Relaxed surfaces of PbUO4 (Pbcm)

Miller indices refer to the conventional cell with roughly a = 5.6 Å, b = 8.0 Å, c = 8.2 Å. A slab's termination, or an adsorbate's site, needn't be the most stable one. Unless it was free, the lattice is the bulk crystal's, which may come from another functional.

A (010) slab (32 O, 8 Pb and 8 U atoms), relaxed in r2SCAN+rVV10 with the first 21 atoms held:
48
Lattice="5.5277 0 0 0 8.2169 0 0 0 30.394" pbc="T T F"
O 0.755 2.054 12.072
U 0 0 12.379
U 0 4.108 12.379
O 4.773 6.163 12.687
O 3.876 0.645 13.071
O 3.876 3.464 13.071
Pb 2.755 6.163 14.007
O 0.893 0 14.368
O 0.893 4.108 14.368
Pb 2.755 2.054 14.729
O 3.876 4.753 15.665
O 3.876 7.572 15.665
O 4.773 2.054 16.049
U 0 0 16.357
U 0 4.108 16.357
O 0.755 6.163 16.664
O 1.651 0.645 17.048
O 1.651 3.464 17.048
Pb 2.773 6.163 17.984
O 4.635 0 18.345
O 4.635 4.108 18.345
O 4.018 4.689 7.659
O 4.018 7.637 7.659
O 5.009 2.054 8.124
U 0.008 0.024 8.433
U 0.008 4.085 8.433
O 0.691 6.163 8.734
O 1.648 0.558 9.133
O 1.648 3.551 9.133
Pb 2.742 6.163 10
O 4.612 0.029 10.4
O 4.612 4.079 10.4
Pb 2.797 2.054 10.74
O 1.647 4.769 11.687
O 1.647 7.557 11.687
Pb 2.806 2.054 18.674
O 1.657 4.84 19.637
O 1.657 7.485 19.637
O 0.938 2.054 20.247
U 5.466 4.133 20.344
U 5.466 8.192 20.344
O 4.647 6.163 20.485
O 3.76 0.638 21.056
O 3.76 3.47 21.056
Pb 2.488 6.163 21.588
O 0.822 4.254 22.108
O 0.822 8.071 22.108
Pb 2.235 2.054 22.224

A (010) slab (32 O, 8 Pb and 8 U atoms), relaxed in r2SCAN+rVV10:
48
Lattice="5.5277 0 0 0 8.2169 0 0 0 31.3294" pbc="T T F"
O 4.813 3.949 7.931
Pb 2.824 2.779 8.276
O 1.776 4.647 8.94
O 1.6 7.598 9.008
O 0.779 2.011 9.558
U 0.058 0.005 9.742
U 0.028 4.11 9.714
O 4.867 6.217 10.064
O 3.915 0.597 10.343
O 3.755 3.366 10.346
Pb 2.786 6.147 11.198
O 0.855 4.117 11.64
O 0.916 8.184 11.729
Pb 2.731 2.038 12.031
O 3.845 4.715 12.947
O 3.862 7.553 12.959
O 4.758 2.039 13.355
U 5.478 4.083 13.677
U 5.496 8.187 13.686
O 0.686 6.117 14.017
O 1.604 3.421 14.337
O 1.61 0.581 14.421
Pb 2.725 6.163 15.291
O 4.575 4.074 15.665
O 4.575 8.182 15.665
Pb 2.725 2.054 16.039
O 1.61 4.69 16.908
O 1.604 7.53 16.992
O 0.686 2.009 17.312
U 5.496 4.078 17.644
U 5.478 8.191 17.653
O 4.758 6.147 17.975
O 3.845 0.606 18.382
O 3.862 3.444 18.37
Pb 2.731 6.146 19.298
O 0.916 4.076 19.6
O 0.855 0.008 19.689
Pb 2.786 2.039 20.132
O 3.915 4.706 20.987
O 3.755 7.474 20.983
O 4.867 2.109 21.265
U 0.028 0.001 21.616
U 0.058 4.113 21.588
O 0.779 6.119 21.772
O 1.6 3.49 22.322
O 1.776 0.538 22.39
Pb 2.824 6.888 23.053
O 4.813 8.057 23.398

A (010) slab (48 O, 12 Pb and 12 U atoms), relaxed in r2SCAN+rVV10 with the first 30 atoms held:
72
Lattice="5.5277 0 0 0 8.2169 0 0 0 38.3488" pbc="T T F"
O 0.893 0 14.368
O 0.893 4.108 14.368
Pb 2.755 2.054 14.729
O 3.876 4.753 15.665
O 3.876 7.572 15.665
O 4.773 2.054 16.049
U 0 0 16.357
U 0 4.108 16.357
O 0.755 6.163 16.664
O 1.651 0.645 17.048
O 1.651 3.464 17.048
Pb 2.773 6.163 17.984
O 4.635 0 18.345
O 4.635 4.108 18.345
Pb 2.773 2.054 18.707
O 1.651 4.753 19.642
O 1.651 7.572 19.642
O 0.755 2.054 20.026
U 0 0 20.334
U 0 4.108 20.334
O 4.773 6.163 20.642
O 3.876 0.645 21.026
O 3.876 3.464 21.026
Pb 2.755 6.163 21.961
O 0.893 0 22.323
O 0.893 4.108 22.323
Pb 2.755 2.054 22.684
O 3.876 4.753 23.619
O 3.876 7.572 23.619
O 4.773 2.054 24.004
O 4.026 4.688 7.659
O 4.026 7.637 7.659
O 5.021 2.054 8.119
U 0.016 0.024 8.433
U 0.016 4.085 8.433
O 0.698 6.163 8.736
O 1.655 0.555 9.135
O 1.655 3.553 9.135
Pb 2.747 6.163 10.003
O 4.619 0.033 10.4
O 4.619 4.076 10.4
Pb 2.805 2.054 10.743
O 1.651 4.771 11.691
O 1.651 7.555 11.691
O 0.768 2.054 12.074
U 0.003 0.002 12.38
U 0.003 4.107 12.38
O 4.774 6.163 12.681
O 3.879 0.652 13.069
O 3.879 3.456 13.069
Pb 2.754 6.163 14
U 5.512 0.006 24.319
U 5.512 4.103 24.319
O 0.676 6.163 24.692
O 1.639 0.636 24.975
O 1.639 3.472 24.975
Pb 2.706 6.163 26.012
O 4.631 0.246 26.361
O 4.631 3.863 26.361
Pb 2.784 2.054 26.68
O 1.611 4.821 27.579
O 1.611 7.504 27.579
U 5.409 4.13 28.325
O 4.557 6.163 28.277
U 5.409 8.195 28.325
O 0.864 2.054 28.368
O 3.689 0.633 29.074
O 3.689 3.475 29.074
Pb 2.434 6.163 29.572
O 0.735 4.393 30.074
O 0.735 7.932 30.074
Pb 2.237 2.054 30.224
